Relaxed point defects in Sm6RuGe2S14 (P3)

Each is one defect in a periodic cell, named by the atoms that it adds and removes. Nearby atoms may have rearranged, and its site needn't be the most stable one. Unless it was free, the lattice is the bulk crystal's, which may come from another functional.

One interstitial H atom (Ge6HRu3S42Sm18, charge +1), loosely relaxed in r2SCAN:
70
Lattice="9.9964 0 -5.7843 -4.9982 8.6571 -5.7843 4.9982 8.6571 5.7843" pbc="T T T"
Ru 5.003 8.656 -9.956
Sm 5.472 5.572 -8.679
S 3.36 7.316 -8.654
S 6.983 7.903 -8.652
Sm 2.094 9.789 -8.673
Sm 7.438 10.604 -8.677
S 4.664 10.747 -8.652
S 6.872 3.627 -7.066
S -0.286 9.547 -7.069
S 8.422 12.786 -7.067
Sm 9.507 3.079 -5.694
Sm 2.574 6.718 -5.742
Sm -2.079 7.541 -5.689
Sm 7.891 7.523 -5.741
Sm 4.535 11.725 -5.741
Sm 7.574 15.345 -5.693
S 5.283 6.586 -5.514
S 3.068 9.444 -5.516
S 6.65 9.937 -5.517
S 1.623 4.514 -4.227
S 8.1 5.033 -4.233
S 0.319 7.786 -4.232
S 10.28 7.801 -4.224
S 6.591 13.149 -4.231
S 3.105 13.656 -4.226
Ru 5.003 8.656 -4.134
S 4.978 2.877 -4.021
S 10.012 11.525 -4.019
S 0.007 11.56 -4.021
Ge 0.018 5.773 -3.342
Ge 9.992 5.78 -3.341
Ge 4.999 14.416 -3.343
Sm 5.463 5.57 -2.93
Sm 2.097 9.796 -2.925
Sm 7.441 10.597 -2.929
Sm 2.459 1.986 -2.79
S 3.364 7.335 -2.814
S 6.965 7.895 -2.814
Sm 12.048 9.789 -2.79
S 4.677 10.736 -2.813
Sm 0.494 14.191 -2.791
S 6.925 3.654 -1.32
S 3.453 4.214 -1.29
S -0.289 9.485 -1.323
S 9.623 9.531 -1.289
S 1.931 12.217 -1.285
S 8.371 12.82 -1.322
S -0.004 5.761 -1.162
S 10.007 5.769 -1.161
S 4.996 14.435 -1.163
Ge 5.037 2.915 -0.415
Ge 0.015 11.49 -0.413
Ge 9.954 11.554 -0.415
Sm 2.54 6.722 0.05
Sm 7.904 7.49 0.052
Sm 4.557 11.75 0.05
S 1.653 1.305 0.254
S 13.04 9.431 0.254
S 0.309 15.23 0.254
S 5.263 6.637 0.437
S 3.119 9.436 0.432
S 6.619 9.895 0.434
S 1.596 4.52 1.556
S 10.286 7.777 1.557
S 3.124 13.674 1.555
Ru 5.002 8.658 1.875
S 3.279 7.247 2.971
S 7.081 7.868 2.973
S 4.644 10.853 2.974
H 4.991 8.657 3.425

One interstitial H atom (Ge6HRu3S42Sm18, charge -1), loosely relaxed in r2SCAN:
70
Lattice="9.9964 0 -5.7843 -4.9982 8.6571 -5.7843 4.9982 8.6571 5.7843" pbc="T T T"
Ru 4.994 8.626 -9.86
Sm 5.528 5.541 -8.629
S 3.345 7.25 -8.607
S 6.995 7.879 -8.572
Sm 2.082 9.725 -8.593
Sm 7.393 10.586 -8.593
S 4.634 10.735 -8.585
S 6.986 3.556 -7.084
S -0.36 9.503 -7.07
S 8.395 12.808 -7.051
Sm 9.525 3.022 -5.703
Sm 2.591 6.636 -5.717
Sm -2.141 7.512 -5.69
Sm 7.863 7.558 -5.658
Sm 4.471 11.668 -5.69
Sm 7.555 15.344 -5.686
S 2.984 9.365 -5.551
S 5.31 6.51 -5.503
S -3.354 9.924 -5.423
S 6.605 9.953 -5.439
S 10.27 15.214 -5.449
S 1.58 4.441 -4.258
S 8.105 5.001 -4.215
S 0.274 7.719 -4.225
S 10.286 7.758 -4.213
Ru 4.929 8.578 -4.19
S 6.541 13.152 -4.185
S 3.08 13.663 -4.213
S 5.027 2.839 -4.006
S -0.054 11.515 -4.015
S 9.959 11.52 -3.991
Ge -0.011 5.698 -3.342
Ge 9.994 5.746 -3.325
Ge 4.961 14.44 -3.316
S 4.494 10.624 -2.968
Sm 2.419 1.91 -2.883
Sm 5.467 5.555 -2.879
S 3.31 7.239 -2.862
Sm 1.993 9.693 -2.9
Sm 12.092 9.774 -2.9
Sm 0.444 14.205 -2.854
S 6.93 7.903 -2.819
Sm 7.246 10.731 -2.658
H 6.138 12.017 -1.399
S 6.87 3.594 -1.277
S 3.38 4.145 -1.317
S -0.355 9.502 -1.265
S 9.688 9.5 -1.305
S 1.875 12.224 -1.325
S 8.571 12.845 -1.27
S -0.017 5.735 -1.159
S 9.985 5.723 -1.144
S 4.932 14.519 -1.146
Ge 4.955 2.864 -0.412
Ge -0.011 11.522 -0.378
Ge 10.083 11.491 -0.403
Sm 4.567 11.718 -0.095
Sm 7.871 7.481 0.05
Sm 2.557 6.688 0.067
S 5.263 6.53 0.322
S 3.064 9.394 0.285
S 6.622 9.855 0.332
S 13.053 9.402 0.361
S 3.102 13.619 1.538
S 1.593 4.48 1.574
S 10.264 7.783 1.551
Ru 4.987 8.593 1.696
S 3.318 7.282 2.987
S 6.965 7.858 2.994
S 4.674 10.696 3.004

One interstitial H atom (Ge6HRu3S42Sm18, atomic moments summing to 0.9 μB), loosely relaxed in r2SCAN:
70
Lattice="9.9964 0 -5.7843 -4.9982 8.6571 -5.7843 4.9982 8.6571 5.7843" pbc="T T T"
Ru 4.997 8.648 -9.935
Sm 5.464 5.575 -8.672
Sm 2.084 9.778 -8.695
Sm 7.43 10.597 -8.677
S 3.353 7.316 -8.631
S 6.975 7.901 -8.628
S 4.662 10.741 -8.625
S 6.862 3.646 -7.054
S -0.303 9.501 -7.097
S 8.424 12.797 -7.093
Sm 9.514 3.118 -5.723
Sm 2.585 6.724 -5.727
Sm -2.094 7.527 -5.719
Sm 7.893 7.524 -5.716
Sm 4.539 11.708 -5.745
Sm 7.579 15.348 -5.722
S 5.289 6.585 -5.462
S 3.076 9.439 -5.481
S 6.654 9.934 -5.492
S 1.621 4.532 -4.231
S 8.099 5.036 -4.217
S 0.306 7.795 -4.238
S 10.303 7.797 -4.221
S 6.609 13.147 -4.246
S 3.127 13.644 -4.246
Ru 5.006 8.66 -4.105
S 4.957 2.88 -4.011
S -0.001 11.505 -4.043
S 10.024 11.527 -4.021
Ge 5.014 14.411 -3.354
Ge 0.012 5.783 -3.339
Ge 10.002 5.779 -3.343
Sm 2.102 9.791 -2.893
Sm 7.446 10.607 -2.904
Sm 0.489 14.171 -2.911
Sm 2.404 1.933 -2.801
Sm 5.469 5.566 -2.827
S 3.353 7.331 -2.807
S 6.988 7.906 -2.812
Sm 12.118 9.804 -2.783
S 4.68 10.751 -2.799
S 6.922 3.564 -1.334
S 3.392 4.14 -1.298
S -0.303 9.504 -1.314
S 9.646 9.541 -1.29
S 1.921 12.248 -1.304
S 8.37 12.833 -1.314
S 0.014 5.815 -1.156
S 10.001 5.765 -1.164
S 5.008 14.43 -1.173
Ge 5.007 2.869 -0.441
Ge 0.014 11.515 -0.418
Ge 9.952 11.562 -0.403
Sm 2.607 6.719 0.062
Sm 7.869 7.501 0.056
Sm 4.547 11.752 0.068
S 5.331 6.396 0.199
S 13.057 9.435 0.25
S 1.635 1.287 0.264
S 0.294 15.23 0.279
S 3.112 9.447 0.424
S 6.605 9.908 0.421
S 1.604 4.514 1.55
S 10.291 7.769 1.537
S 3.112 13.705 1.544
Ru 4.999 8.682 1.944
S 3.309 7.223 2.948
S 7.062 7.811 2.955
S 4.627 11.063 3.047
H 4.97 8.871 3.472
